Relaxed structures: Fm-3m TbAs(100) on Fd-3m Ge(100)

1 cell of TbAs(100) on 1 of Ge(100), with [01-1] along [011]; the film is strained by −2.9% and −2.9% in the plane and +0.9% along its normal. The learned potential PET-MAD placed the film on the substrate, for up to three pairs of terminations. DFT then relaxed up to 6 Å on each side of the interface, with the rest of the substrate held and the rest of the film rigid, and the same atoms of each slab alone.

The interface (4 As, 16 Ge, 2 H and 4 Tb atoms), relaxed in r2SCAN+rVV10:
26
Lattice="4.0008 0 0 0 4.0008 0 0 0 46.08" pbc="T T F"
H 1.194 2.016 6.519
H 2.812 2.007 6.524
Ge 0.005 2.009 7.463
Ge 0.003 0.008 8.84
Ge 2.004 0.005 10.25
Ge 2.001 2.005 11.67
Ge 0 2 13.087
Ge 0 0 14.502
Ge 2 0 15.916
Ge 2 2 17.331
Ge 0 2 18.745
Ge 0 0 20.16
Ge 2 0 21.574
Ge 2 2 22.989
Ge 3.997 2.001 24.412
Ge 0.054 0.001 25.835
Ge 2.054 0.003 27.287
Ge 1.311 2.004 28.561
Tb 0.355 0.004 30.686
As 2.389 2.004 30.858
As 0.29 0.005 33.66
Tb 2.289 2.006 33.688
Tb 0.286 0.006 36.619
As 2.286 2.006 36.588
Tb 2.286 2.009 39.432
As 0.287 0.008 39.589

The strained slab of Fm-3m TbAs(100) alone (4 As and 4 Tb atoms), relaxed in r2SCAN+rVV10:
8
Lattice="4.0008 0 0 0 4.0008 0 0 0 22.4" pbc="T T F"
As 2.293 2.014 6.757
Tb 0.292 0.014 6.918
Tb 2.293 2.011 9.723
As 0.291 0.011 9.764
As 2.295 2.009 12.643
Tb 0.295 0.008 12.674
Tb 2.295 2.011 15.487
As 0.295 0.01 15.643
